Relaxed surfaces of La4Pt3Te (P63/mmc)

Miller indices refer to the conventional cell with roughly a = 4.3 Å, c = 29.1 Å. A slab's termination, or an adsorbate's site, needn't be the most stable one. Unless it was free, the lattice is the bulk crystal's, which may come from another functional.

A (0001) slab (16 La, 12 Pt and 4 Te atoms), relaxed in r2SCAN:
32
Lattice="4.3079 0 0 0 7.4615 0 0 0 44.7606" pbc="T T F"
Te 2.154 1.339 8.01
La 0 0.128 9.996
La 2.154 3.625 10.175
Pt 2.154 6.21 11.61
Pt 0 2.478 11.74
La 0 5.02 13.37
La 2.154 1.181 13.467
Pt 2.154 3.735 15.063
Pt 0 7.434 15.148
La 0 2.505 16.752
La 2.154 6.181 16.787
Pt 2.154 1.242 18.529
Pt 0 4.96 18.556
La 0 0.002 20.127
La 2.154 3.714 20.146
Te 0 2.479 22.388
Te 2.154 6.21 22.373
La 2.154 3.732 24.634
La 0 7.445 24.615
Pt 2.154 1.229 26.205
Pt 0 4.973 26.232
La 0 2.45 27.974
La 2.154 6.235 28.008
Pt 2.154 3.704 29.612
Pt 0 0.005 29.697
La 0 4.911 31.294
La 2.154 1.289 31.39
Pt 2.154 6.208 33.021
Pt 0 2.48 33.15
La 0 7.356 34.586
La 2.154 3.859 34.764
Te 0 5.069 36.751

A (0001) slab with H added as an adsorbate (1 H, 32 La, 24 Pt and 8 Te atoms), relaxed in r2SCAN with the first 58 atoms held:
65
Lattice="4.3079 7.4615 0 -4.3079 7.4615 0 0 0 44.7606" pbc="T T F"
Te -2.154 8.8 6.76
Te 2.154 8.8 6.76
La 0 0.128 8.746
La 0 7.589 8.746
La -2.154 11.087 8.925
La 2.154 11.087 8.925
Pt -2.154 6.21 10.36
Pt 2.154 6.21 10.36
Pt 0 2.478 10.49
Pt 0 9.939 10.49
La 0 5.02 12.12
La 0 12.482 12.12
La -2.154 8.642 12.217
La 2.154 8.642 12.217
Pt -2.154 3.735 13.813
Pt 2.154 3.735 13.813
Pt 0 7.434 13.898
Pt 0 14.896 13.898
La 0 2.505 15.502
La -2.154 6.181 15.537
La 2.154 6.181 15.537
La 0 9.966 15.502
Pt 0 4.96 17.306
Pt -2.154 8.703 17.279
Pt 2.154 8.703 17.279
Pt 0 12.421 17.306
La 0 0.002 18.877
La 0 7.463 18.877
La -2.154 11.175 18.896
La 2.154 11.175 18.896
Te 0 2.479 21.138
Te -2.154 6.21 21.123
Te 2.154 6.21 21.123
Te 0 9.941 21.138
La -2.154 3.732 23.384
La 2.154 3.732 23.384
La 0 7.445 23.365
La 0 14.906 23.365
Pt 0 4.973 24.982
Pt -2.154 8.69 24.955
Pt 2.154 8.69 24.955
Pt 0 12.434 24.982
La 0 2.45 26.724
La 0 9.912 26.724
La -2.154 6.235 26.758
La 2.154 6.235 26.758
Pt 0 0.005 28.447
Pt 0 7.466 28.447
Pt -2.154 11.165 28.362
Pt 2.154 11.165 28.362
La 0 4.911 30.044
La 0 12.373 30.044
La -2.154 8.751 30.14
La 2.154 8.751 30.14
Pt -2.154 6.208 31.771
Pt 2.154 6.208 31.771
Pt 0 2.48 31.9
Pt 0 9.941 31.9
La -4.194 7.404 33.418
La -0.114 7.404 33.418
La -2.154 3.861 33.516
La -2.154 11.162 33.585
H -2.154 8.684 34.094
Te 0.003 5.025 35.496
Te -0.003 12.486 35.496

A (0001) slab with H added as an adsorbate (1 H, 32 La, 24 Pt and 8 Te atoms), relaxed in r2SCAN with the first 58 atoms held:
65
Lattice="4.3079 7.4615 0 -4.3079 7.4615 0 0 0 44.7606" pbc="T T F"
Te -2.154 8.8 6.76
Te 2.154 8.8 6.76
La 0 0.128 8.746
La 0 7.589 8.746
La -2.154 11.087 8.925
La 2.154 11.087 8.925
Pt -2.154 6.21 10.36
Pt 2.154 6.21 10.36
Pt 0 2.478 10.49
Pt 0 9.939 10.49
La 0 5.02 12.12
La 0 12.482 12.12
La -2.154 8.642 12.217
La 2.154 8.642 12.217
Pt -2.154 3.735 13.813
Pt 2.154 3.735 13.813
Pt 0 7.434 13.898
Pt 0 14.896 13.898
La 0 2.505 15.502
La -2.154 6.181 15.537
La 2.154 6.181 15.537
La 0 9.966 15.502
Pt 0 4.96 17.306
Pt -2.154 8.703 17.279
Pt 2.154 8.703 17.279
Pt 0 12.421 17.306
La 0 0.002 18.877
La 0 7.463 18.877
La -2.154 11.175 18.896
La 2.154 11.175 18.896
Te 0 2.479 21.138
Te -2.154 6.21 21.123
Te 2.154 6.21 21.123
Te 0 9.941 21.138
La -2.154 3.732 23.384
La 2.154 3.732 23.384
La 0 7.445 23.365
La 0 14.906 23.365
Pt 0 4.973 24.982
Pt -2.154 8.69 24.955
Pt 2.154 8.69 24.955
Pt 0 12.434 24.982
La 0 2.45 26.724
La 0 9.912 26.724
La -2.154 6.235 26.758
La 2.154 6.235 26.758
Pt 0 0.005 28.447
Pt 0 7.466 28.447
Pt -2.154 11.165 28.362
Pt 2.154 11.165 28.362
La 0 4.911 30.044
La 0 12.373 30.044
La -2.154 8.751 30.14
La 2.154 8.751 30.14
Pt -2.154 6.208 31.771
Pt 2.154 6.208 31.771
Pt 0 2.48 31.9
Pt 0 9.941 31.9
La 0 7.394 33.306
La 0 14.787 33.381
La -2.091 3.854 33.568
La 2.091 3.854 33.568
H 0 2.294 33.761
Te 0 5.254 35.543
Te 0 12.44 35.507

A (0001) slab with S added as an adsorbate (32 La, 24 Pt, 1 S and 8 Te atoms), relaxed in r2SCAN with the first 58 atoms held:
65
Lattice="4.3079 7.4615 0 -4.3079 7.4615 0 0 0 44.7606" pbc="T T F"
Te -2.154 8.8 6.76
Te 2.154 8.8 6.76
La 0 0.128 8.746
La 0 7.589 8.746
La -2.154 11.087 8.925
La 2.154 11.087 8.925
Pt -2.154 6.21 10.36
Pt 2.154 6.21 10.36
Pt 0 2.478 10.49
Pt 0 9.939 10.49
La 0 5.02 12.12
La 0 12.482 12.12
La -2.154 8.642 12.217
La 2.154 8.642 12.217
Pt -2.154 3.735 13.813
Pt 2.154 3.735 13.813
Pt 0 7.434 13.898
Pt 0 14.896 13.898
La 0 2.505 15.502
La -2.154 6.181 15.537
La 2.154 6.181 15.537
La 0 9.966 15.502
Pt 0 4.96 17.306
Pt -2.154 8.703 17.279
Pt 2.154 8.703 17.279
Pt 0 12.421 17.306
La 0 0.002 18.877
La 0 7.463 18.877
La -2.154 11.175 18.896
La 2.154 11.175 18.896
Te 0 2.479 21.138
Te -2.154 6.21 21.123
Te 2.154 6.21 21.123
Te 0 9.941 21.138
La -2.154 3.732 23.384
La 2.154 3.732 23.384
La 0 7.445 23.365
La 0 14.906 23.365
Pt 0 4.973 24.982
Pt -2.154 8.69 24.955
Pt 2.154 8.69 24.955
Pt 0 12.434 24.982
La 0 2.45 26.724
La 0 9.912 26.724
La -2.154 6.235 26.758
La 2.154 6.235 26.758
Pt 0 0.005 28.447
Pt 0 7.466 28.447
Pt -2.154 11.165 28.362
Pt 2.154 11.165 28.362
La 0 4.911 30.044
La 0 12.373 30.044
La -2.154 8.751 30.14
La 2.154 8.751 30.14
Pt -2.154 6.208 31.771
Pt 2.154 6.208 31.771
Pt 0 2.48 31.9
Pt 0 9.941 31.9
La -2.154 3.875 33.514
La -4.192 7.4 33.51
La -0.116 7.4 33.51
La -2.154 11.167 33.657
S -2.154 8.66 34.869
Te -0.024 4.984 35.52
Te 0.024 12.446 35.52
